Relaxed structures from a DFT study of Ti(N(CH3)2)3Cp adsorbed on Si-terminated TiSi(210) (axes b < c < a)

They can include metastable forms and reference structures, such as a clean host or a free molecule. Learned potentials proposed many of the starting structures, and made any amorphous part.

A slab (C11H23N3Si64Ti65), relaxed in rev-vdW-DF2 with the first 72 atoms held:
166
Lattice="13.9654 0 0 -0.3216 13.9617 0 0 0 30" pbc="T T F"
Si 6.966 1.031 6
Si 13.211 1.752 6
Si 3.394 4.522 6
Si 9.639 5.242 6
Si -0.178 8.012 6
Si 6.067 8.733 6
Si 10.216 11.503 6
Si 2.496 12.223 6
Ti 4.547 0.161 6.142
Ti 8.825 2.804 6.142
Ti 0.975 3.652 6.142
Ti 5.253 6.295 6.142
Ti 11.369 7.142 6.142
Ti 1.682 9.785 6.142
Ti 7.797 10.633 6.142
Ti 12.075 13.275 6.142
Ti 1.365 0.478 6.636
Ti 5.644 3.121 6.636
Ti 11.759 3.969 6.636
Ti 2.072 6.612 6.636
Ti 8.187 7.459 6.636
Ti 12.466 10.102 6.636
Ti 4.616 10.95 6.636
Ti 8.894 13.593 6.636
Si 10.945 1.531 6.778
Si 3.225 2.251 6.778
Si 7.373 5.021 6.778
Si 13.618 5.742 6.778
Si 3.802 8.511 6.778
Si 10.047 9.232 6.778
Si 0.23 12.002 6.778
Si 6.475 12.723 6.778
Si 1.505 2.589 8.426
Si 7.75 3.309 8.426
Si 11.899 6.079 8.426
Si 4.179 6.8 8.426
Si 8.327 9.57 8.426
Si 0.607 10.29 8.426
Si 4.755 13.06 8.426
Si 11.001 13.781 8.426
Ti 6.936 0.871 8.568
Ti 13.052 1.719 8.568
Ti 3.365 4.362 8.568
Ti 9.48 5.209 8.568
Ti 13.758 7.852 8.568
Ti 5.908 8.7 8.568
Ti 10.186 11.343 8.568
Ti 2.336 12.19 8.568
Ti 3.755 1.188 9.062
Ti 9.87 2.036 9.062
Ti 0.183 4.679 9.062
Ti 6.298 5.526 9.062
Ti 10.577 8.169 9.062
Ti 2.727 9.017 9.062
Ti 7.005 11.66 9.062
Ti 13.12 12.507 9.062
Si 1.336 0.318 9.204
Si 5.484 3.088 9.204
Si 11.73 3.809 9.204
Si 1.913 6.579 9.204
Si 8.158 7.299 9.204
Si 12.306 10.069 9.204
Si 4.586 10.79 9.204
Si 8.735 13.559 9.204
Si 13.582 0.656 10.852
Si 5.862 1.377 10.852
Si 10.01 4.146 10.852
Si 2.29 4.867 10.852
Si 6.438 7.637 10.852
Si 12.683 8.357 10.852
Si 2.866 11.127 10.852
Si 9.112 11.848 10.852
Ti 1.476 2.414 11.004
Ti 7.583 3.279 11.035
Ti 11.877 5.903 11.044
Ti 4.009 6.775 11.036
Ti 8.302 9.396 11.041
Ti 0.435 10.258 11.037
Ti 10.832 13.749 11.041
Ti 4.704 12.91 11.074
Ti 7.975 0.099 11.516
Ti 12.259 2.739 11.502
Ti 4.415 3.614 11.465
Ti 8.687 6.231 11.509
Ti 0.835 7.073 11.515
Ti 5.113 9.72 11.509
Ti 11.223 10.566 11.511
Ti 1.548 13.225 11.487
Si 9.801 1.907 11.624
Si 0.063 4.603 11.617
Si 6.233 5.405 11.618
Si 10.455 8.089 11.63
Si 2.653 8.89 11.627
Si 6.873 11.588 11.627
Si 13.042 12.377 11.615
Si 3.605 1.175 11.771
Ti 13.555 0.499 13.331
Ti 2.165 4.851 13.346
Ti 2.859 11.011 13.35
Ti 5.781 1.336 13.363
Si 0.389 2.97 13.423
Ti 10.01 4.016 13.354
Ti 6.43 7.508 13.356
Ti 12.561 8.334 13.36
Ti 8.982 11.828 13.356
Si 8.207 2.188 13.537
Si 4.621 5.68 13.529
Si 10.775 6.485 13.542
Si 1.051 9.166 13.534
Si 7.199 9.978 13.532
Si 11.429 12.651 13.532
Si 3.635 13.495 13.588
Ti 6.862 4.305 13.748
Ti 12.924 5.202 13.749
Ti 13.661 11.266 13.744
Ti 10.45 0.819 13.76
Ti 3.29 7.797 13.764
Ti 9.348 8.692 13.767
Ti 5.785 12.192 13.777
Si 4.441 3.38 14.056
Si 1.346 13.113 14.107
Si 12.096 2.716 14.166
Si 8.501 6.202 14.191
Si 0.822 6.881 14.193
Si 4.928 9.698 14.188
Si 11.204 10.373 14.195
Si 7.653 13.872 14.201
Ti 2.441 1.732 14.457
H 0.062 1.515 15.913
H 1.255 3.964 16.146
C 1.723 2.999 16.328
C 1.053 1.704 16.356
H 12.43 5.037 16.439
C 2.076 0.706 16.581
C 3.095 2.769 16.59
C 3.313 1.373 16.723
H 3.852 3.54 16.702
H 1.58 13.605 16.719
H 12.171 0.59 16.812
H 10.586 3.417 16.808
H 4.276 0.897 16.896
H 12.492 12.965 17.299
C 12.777 4.808 17.473
H -0.103 4.989 17.517
C 12.008 13.886 17.68
C 11 3.22 17.816
N 12.437 3.442 17.836
H 10.76 2.188 18.098
H 12.283 5.537 18.144
H 11.009 13.61 18.068
Ti 13.855 2.246 18.225
H 10.496 3.903 18.526
N 13.138 0.568 18.709
H 2.079 1.158 19.401
N 0.945 2.93 19.635
H 13.555 12.75 19.59
H 3.043 2.614 19.738
C 13.034 13.687 19.867
C 2.09 2.101 19.973
H 0.034 4.773 20.067
H 1.823 4.797 20.115
C 0.923 4.193 20.342
H 12.07 13.401 20.33
H 13.953 0.252 20.622
H 2.094 1.843 21.049
H 0.902 4.03 21.437

A slab (C11H23N3Si64Ti65), relaxed in rev-vdW-DF2 with the first 72 atoms held:
166
Lattice="13.9654 0 0 -0.3216 13.9617 0 0 0 30" pbc="T T F"
Si 6.966 1.031 6
Si 13.211 1.752 6
Si 3.394 4.522 6
Si 9.639 5.242 6
Si -0.178 8.012 6
Si 6.067 8.733 6
Si 10.216 11.503 6
Si 2.496 12.223 6
Ti 4.547 0.161 6.142
Ti 8.825 2.804 6.142
Ti 0.975 3.652 6.142
Ti 5.253 6.295 6.142
Ti 11.369 7.142 6.142
Ti 1.682 9.785 6.142
Ti 7.797 10.633 6.142
Ti 12.075 13.275 6.142
Ti 1.365 0.478 6.636
Ti 5.644 3.121 6.636
Ti 11.759 3.969 6.636
Ti 2.072 6.612 6.636
Ti 8.187 7.459 6.636
Ti 12.466 10.102 6.636
Ti 4.616 10.95 6.636
Ti 8.894 13.593 6.636
Si 10.945 1.531 6.778
Si 3.225 2.251 6.778
Si 7.373 5.021 6.778
Si 13.618 5.742 6.778
Si 3.802 8.511 6.778
Si 10.047 9.232 6.778
Si 0.23 12.002 6.778
Si 6.475 12.723 6.778
Si 1.505 2.589 8.426
Si 7.75 3.309 8.426
Si 11.899 6.079 8.426
Si 4.179 6.8 8.426
Si 8.327 9.57 8.426
Si 0.607 10.29 8.426
Si 4.755 13.06 8.426
Si 11.001 13.781 8.426
Ti 6.936 0.871 8.568
Ti 13.052 1.719 8.568
Ti 3.365 4.362 8.568
Ti 9.48 5.209 8.568
Ti 13.758 7.852 8.568
Ti 5.908 8.7 8.568
Ti 10.186 11.343 8.568
Ti 2.336 12.19 8.568
Ti 3.755 1.188 9.062
Ti 9.87 2.036 9.062
Ti 0.183 4.679 9.062
Ti 6.298 5.526 9.062
Ti 10.577 8.169 9.062
Ti 2.727 9.017 9.062
Ti 7.005 11.66 9.062
Ti 13.12 12.507 9.062
Si 1.336 0.318 9.204
Si 5.484 3.088 9.204
Si 11.73 3.809 9.204
Si 1.913 6.579 9.204
Si 8.158 7.299 9.204
Si 12.306 10.069 9.204
Si 4.586 10.79 9.204
Si 8.735 13.559 9.204
Si 13.582 0.656 10.852
Si 5.862 1.377 10.852
Si 10.01 4.146 10.852
Si 2.29 4.867 10.852
Si 6.438 7.637 10.852
Si 12.683 8.357 10.852
Si 2.866 11.127 10.852
Si 9.112 11.848 10.852
Ti 1.478 2.419 11.043
Ti 7.577 3.282 11.04
Ti 11.873 5.906 11.035
Ti 4.006 6.771 11.035
Ti 8.303 9.397 11.04
Ti 0.438 10.261 11.041
Ti 4.731 12.888 11.04
Ti 10.827 13.752 11.04
Ti 7.976 0.099 11.508
Ti 12.257 2.743 11.511
Ti 4.403 3.589 11.505
Ti 8.682 6.23 11.508
Ti 0.835 7.083 11.5
Ti 5.113 9.721 11.51
Ti 11.226 10.569 11.509
Ti 1.54 13.211 11.509
Si 3.63 1.112 11.628
Si 9.796 1.911 11.627
Si 0.056 4.607 11.64
Si 6.224 5.401 11.625
Si 10.453 8.092 11.624
Si 2.66 8.888 11.641
Si 6.882 11.584 11.627
Si 13.046 12.382 11.628
Ti 12.556 8.344 13.349
Ti 13.571 0.529 13.355
Ti 5.733 1.364 13.354
Ti 9.993 4.017 13.353
Ti 2.158 4.853 13.355
Ti 6.429 7.511 13.353
Ti 2.854 11.005 13.354
Ti 8.986 11.835 13.355
Si 8.183 2.193 13.53
Si 0.377 2.999 13.539
Si 4.609 5.685 13.501
Si 10.771 6.484 13.505
Si 1.04 9.176 13.518
Si 7.203 9.98 13.528
Si 11.436 12.664 13.53
Si 3.628 13.471 13.53
Ti 10.427 0.822 13.768
Ti 2.53 1.722 13.771
Ti 6.857 4.316 13.768
Ti 12.919 5.214 13.814
Ti 3.288 7.805 13.829
Ti 9.353 8.7 13.766
Ti 13.682 11.298 13.77
Ti 5.781 12.194 13.768
Si 12.067 2.708 14.181
Si 4.389 3.409 14.179
Si 8.503 6.21 14.187
Si 0.801 6.905 14.161
Si 4.934 9.715 14.181
Si 11.209 10.387 14.184
Si 1.359 13.192 14.189
Si 7.637 13.877 14.185
H 3.496 6.852 15.721
H 12.2 5.536 15.859
H 2.283 4.914 16.278
H 10.993 7.459 16.431
H 3.006 8.487 16.407
H 1.425 9.892 16.408
H 13.767 5.115 16.687
C 3.192 7.431 16.65
C 12.753 5.506 16.847
H 12.774 9.827 16.946
C 2.318 5.349 17.305
N 2.066 6.783 17.267
H 4.113 7.378 17.269
H 12.177 4.762 17.435
N 12.741 6.818 17.445
C 0.989 9.731 17.393
C 11.383 7.332 17.463
H 3.33 5.127 17.701
C 13.571 9.709 17.679
H 1.579 4.829 17.929
H 10.7 6.623 17.976
H 11.316 8.297 17.975
Ti 0.457 7.49 18.172
C 1.695 9.498 18.606
H 2.775 9.441 18.718
C 13.415 9.454 19.066
C 0.742 9.33 19.64
H 12.475 9.347 19.603
N 0.519 6.328 19.722
H 12.445 5.817 19.811
H 2.587 6.66 19.982
C 13.344 5.794 20.439
C 1.723 6.259 20.53
H 0.96 9.124 20.685
H 13.529 4.747 20.753
H 1.951 5.211 20.808
H 13.132 6.371 21.365
H 1.621 6.828 21.478

A slab (C11H23N3Si64Ti65), relaxed in rev-vdW-DF2 with the first 72 atoms held:
166
Lattice="13.9654 0 0 -0.3216 13.9617 0 0 0 30" pbc="T T F"
Si 6.966 1.031 6
Si 13.211 1.752 6
Si 3.394 4.522 6
Si 9.639 5.242 6
Si -0.178 8.012 6
Si 6.067 8.733 6
Si 10.216 11.503 6
Si 2.496 12.223 6
Ti 4.547 0.161 6.142
Ti 8.825 2.804 6.142
Ti 0.975 3.652 6.142
Ti 5.253 6.295 6.142
Ti 11.369 7.142 6.142
Ti 1.682 9.785 6.142
Ti 7.797 10.633 6.142
Ti 12.075 13.275 6.142
Ti 1.365 0.478 6.636
Ti 5.644 3.121 6.636
Ti 11.759 3.969 6.636
Ti 2.072 6.612 6.636
Ti 8.187 7.459 6.636
Ti 12.466 10.102 6.636
Ti 4.616 10.95 6.636
Ti 8.894 13.593 6.636
Si 10.945 1.531 6.778
Si 3.225 2.251 6.778
Si 7.373 5.021 6.778
Si 13.618 5.742 6.778
Si 3.802 8.511 6.778
Si 10.047 9.232 6.778
Si 0.23 12.002 6.778
Si 6.475 12.723 6.778
Si 1.505 2.589 8.426
Si 7.75 3.309 8.426
Si 11.899 6.079 8.426
Si 4.179 6.8 8.426
Si 8.327 9.57 8.426
Si 0.607 10.29 8.426
Si 4.755 13.06 8.426
Si 11.001 13.781 8.426
Ti 6.936 0.871 8.568
Ti 13.052 1.719 8.568
Ti 3.365 4.362 8.568
Ti 9.48 5.209 8.568
Ti 13.758 7.852 8.568
Ti 5.908 8.7 8.568
Ti 10.186 11.343 8.568
Ti 2.336 12.19 8.568
Ti 3.755 1.188 9.062
Ti 9.87 2.036 9.062
Ti 0.183 4.679 9.062
Ti 6.298 5.526 9.062
Ti 10.577 8.169 9.062
Ti 2.727 9.017 9.062
Ti 7.005 11.66 9.062
Ti 13.12 12.507 9.062
Si 1.336 0.318 9.204
Si 5.484 3.088 9.204
Si 11.73 3.809 9.204
Si 1.913 6.579 9.204
Si 8.158 7.299 9.204
Si 12.306 10.069 9.204
Si 4.586 10.79 9.204
Si 8.735 13.559 9.204
Si 13.582 0.656 10.852
Si 5.862 1.377 10.852
Si 10.01 4.146 10.852
Si 2.29 4.867 10.852
Si 6.438 7.637 10.852
Si 12.683 8.357 10.852
Si 2.866 11.127 10.852
Si 9.112 11.848 10.852
Ti 1.483 2.413 11.042
Ti 7.579 3.283 11.037
Ti 11.876 5.905 11.04
Ti 4.006 6.769 11.038
Ti 8.298 9.401 11.046
Ti 0.435 10.261 11.04
Ti 4.73 12.887 11.028
Ti 10.83 13.752 11.04
Ti 7.974 0.105 11.493
Ti 12.257 2.74 11.51
Ti 4.404 3.586 11.511
Ti 8.683 6.229 11.509
Ti 0.832 7.078 11.508
Ti 5.114 9.726 11.503
Ti 11.225 10.57 11.509
Ti 1.541 13.21 11.508
Si 3.634 1.109 11.624
Si 9.8 1.911 11.624
Si 0.062 4.6 11.629
Si 6.223 5.399 11.626
Si 10.452 8.092 11.626
Si 2.654 8.89 11.625
Si 13.047 12.381 11.628
Si 6.874 11.595 11.664
Ti 5.742 1.363 13.345
Ti 13.578 0.525 13.357
Ti 10.005 4.021 13.354
Ti 2.164 4.846 13.356
Ti 6.425 7.503 13.353
Ti 12.557 8.34 13.354
Ti 2.856 10.989 13.352
Ti 8.998 11.826 13.355
Si 8.191 2.207 13.519
Si 0.381 2.995 13.533
Si 4.614 5.675 13.53
Si 10.773 6.488 13.53
Si 1.041 9.168 13.53
Si 7.202 9.967 13.522
Si 11.441 12.663 13.535
Si 3.635 13.456 13.49
Ti 10.434 0.825 13.767
Ti 2.533 1.714 13.764
Ti 6.859 4.316 13.769
Ti 12.922 5.207 13.769
Ti 3.28 7.79 13.763
Ti 9.355 8.7 13.768
Ti 13.686 11.293 13.77
Ti 5.779 12.169 13.905
Si 7.659 13.898 14.128
Si 12.076 2.719 14.19
Si 4.392 3.397 14.191
Si 8.503 6.21 14.189
Si 0.813 6.889 14.185
Si 4.921 9.66 14.16
Si 11.216 10.383 14.186
Si 1.37 13.185 14.186
H 6.883 12.198 15.831
H 4.718 13.795 16.296
C 5.976 11.931 16.401
H 9.297 11.986 16.429
C 4.903 12.816 16.728
H 6.731 1.226 16.856
H 9.719 0.423 17.009
H 6.535 9.925 17.234
C 5.87 10.785 17.241
C 9.051 11.802 17.501
H 5.295 2.005 17.588
H 8.505 10.853 17.57
C 4.139 12.2 17.748
C 6.332 1.662 17.786
H 6.937 2.565 18.004
H 10.02 11.669 18.023
C 9.438 0.15 18.052
C 4.742 10.958 18.065
N 8.302 12.907 18.074
H 3.248 12.623 18.209
H 8.906 0.995 18.502
Ti 6.435 12.818 18.591
H 10.063 13.955 18.605
H 4.399 10.257 18.823
N 6.4 0.721 18.892
C 6.053 1.361 20.147
H 5.018 1.761 20.128
H 6.724 2.22 20.349
N 6.489 12.134 20.389
H 8.582 11.986 20.537
H 4.387 12.177 20.63
H 6.141 0.653 20.98
C 7.684 11.755 21.121
C 5.292 11.841 21.155
H 7.685 10.672 21.361
H 5.189 10.756 21.364
H 7.745 12.298 22.086
H 5.317 12.358 22.135

A slab (C11H23N3Si64Ti65), relaxed in rev-vdW-DF2 with the first 72 atoms held:
166
Lattice="13.9654 0 0 -0.3216 13.9617 0 0 0 30" pbc="T T F"
Si 6.966 1.031 6
Si 13.211 1.752 6
Si 3.394 4.522 6
Si 9.639 5.242 6
Si -0.178 8.012 6
Si 6.067 8.733 6
Si 10.216 11.503 6
Si 2.496 12.223 6
Ti 4.547 0.161 6.142
Ti 8.825 2.804 6.142
Ti 0.975 3.652 6.142
Ti 5.253 6.295 6.142
Ti 11.369 7.142 6.142
Ti 1.682 9.785 6.142
Ti 7.797 10.633 6.142
Ti 12.075 13.275 6.142
Ti 1.365 0.478 6.636
Ti 5.644 3.121 6.636
Ti 11.759 3.969 6.636
Ti 2.072 6.612 6.636
Ti 8.187 7.459 6.636
Ti 12.466 10.102 6.636
Ti 4.616 10.95 6.636
Ti 8.894 13.593 6.636
Si 10.945 1.531 6.778
Si 3.225 2.251 6.778
Si 7.373 5.021 6.778
Si 13.618 5.742 6.778
Si 3.802 8.511 6.778
Si 10.047 9.232 6.778
Si 0.23 12.002 6.778
Si 6.475 12.723 6.778
Si 1.505 2.589 8.426
Si 7.75 3.309 8.426
Si 11.899 6.079 8.426
Si 4.179 6.8 8.426
Si 8.327 9.57 8.426
Si 0.607 10.29 8.426
Si 4.755 13.06 8.426
Si 11.001 13.781 8.426
Ti 6.936 0.871 8.568
Ti 13.052 1.719 8.568
Ti 3.365 4.362 8.568
Ti 9.48 5.209 8.568
Ti 13.758 7.852 8.568
Ti 5.908 8.7 8.568
Ti 10.186 11.343 8.568
Ti 2.336 12.19 8.568
Ti 3.755 1.188 9.062
Ti 9.87 2.036 9.062
Ti 0.183 4.679 9.062
Ti 6.298 5.526 9.062
Ti 10.577 8.169 9.062
Ti 2.727 9.017 9.062
Ti 7.005 11.66 9.062
Ti 13.12 12.507 9.062
Si 1.336 0.318 9.204
Si 5.484 3.088 9.204
Si 11.73 3.809 9.204
Si 1.913 6.579 9.204
Si 8.158 7.299 9.204
Si 12.306 10.069 9.204
Si 4.586 10.79 9.204
Si 8.735 13.559 9.204
Si 13.582 0.656 10.852
Si 5.862 1.377 10.852
Si 10.01 4.146 10.852
Si 2.29 4.867 10.852
Si 6.438 7.637 10.852
Si 12.683 8.357 10.852
Si 2.866 11.127 10.852
Si 9.112 11.848 10.852
Ti 1.48 2.417 11.043
Ti 7.578 3.278 11.039
Ti 11.873 5.908 11.042
Ti 4.007 6.771 11.04
Ti 8.305 9.395 11.037
Ti 0.435 10.262 11.04
Ti 4.732 12.886 11.041
Ti 10.829 13.751 11.038
Ti 7.976 0.096 11.509
Ti 12.257 2.74 11.505
Ti 4.404 3.589 11.51
Ti 8.686 6.232 11.501
Ti 0.832 7.08 11.507
Ti 5.112 9.721 11.505
Ti 11.226 10.569 11.509
Ti 1.541 13.211 11.508
Si 3.632 1.111 11.629
Si 9.796 1.908 11.625
Si 0.058 4.604 11.638
Si 6.224 5.401 11.623
Si 10.451 8.095 11.643
Si 2.653 8.892 11.626
Si 6.883 11.582 11.625
Si 13.048 12.382 11.626
Ti 9.996 4.014 13.345
Ti 13.572 0.528 13.353
Ti 5.737 1.358 13.356
Ti 2.167 4.848 13.356
Ti 6.43 7.5 13.356
Ti 12.56 8.34 13.357
Ti 2.858 10.999 13.354
Ti 8.988 11.83 13.352
Si 8.188 2.187 13.533
Si 0.379 2.998 13.535
Si 4.616 5.68 13.534
Si 10.774 6.484 13.527
Si 1.045 9.173 13.53
Si 7.201 9.972 13.501
Si 11.438 12.663 13.525
Si 3.63 13.468 13.53
Ti 10.429 0.817 13.765
Ti 2.531 1.719 13.771
Ti 6.859 4.304 13.753
Ti 12.924 5.214 13.803
Ti 3.29 7.803 13.767
Ti 9.351 8.7 13.826
Ti 13.683 11.295 13.767
Ti 5.781 12.187 13.768
Si 12.069 2.704 14.168
Si 4.391 3.403 14.19
Si 8.505 6.18 14.164
Si 0.832 6.896 14.173
Si 4.932 9.701 14.18
Si 11.223 10.39 14.179
Si 1.359 13.191 14.186
Si 7.64 13.871 14.188
H 8.408 8.915 15.746
H 12.625 5.721 15.895
H 6.584 7.548 16.176
H 9.728 3.661 16.516
H 12.382 8.014 16.549
H 10.031 8.585 16.535
C 8.951 8.684 16.715
H 11.763 4.397 16.774
H 7.283 4.705 16.867
C 12.262 5.359 16.909
C 6.93 7.571 17.238
N 8.373 7.505 17.314
H 8.782 9.605 17.311
C 9.312 3.994 17.466
H 13.201 5.213 17.481
N 11.418 6.365 17.485
C 12.163 7.619 17.565
C 8.016 4.527 17.652
H 6.547 8.521 17.663
H 6.45 6.739 17.765
H 13.142 7.467 18.062
H 11.603 8.38 18.122
Ti 9.597 6.285 18.231
C 9.961 3.971 18.732
H 10.975 3.627 18.925
C 7.863 4.846 19.025
H 6.99 5.301 19.489
C 9.065 4.496 19.694
H 8.214 8.63 19.65
N 9.916 7.398 19.784
H 11.68 6.342 20.259
C 8.988 8.342 20.373
C 10.975 7.053 20.714
H 9.515 9.258 20.707
H 9.266 4.625 20.755
H 11.545 7.955 21.013
H 8.482 7.921 21.268
H 10.579 6.598 21.647
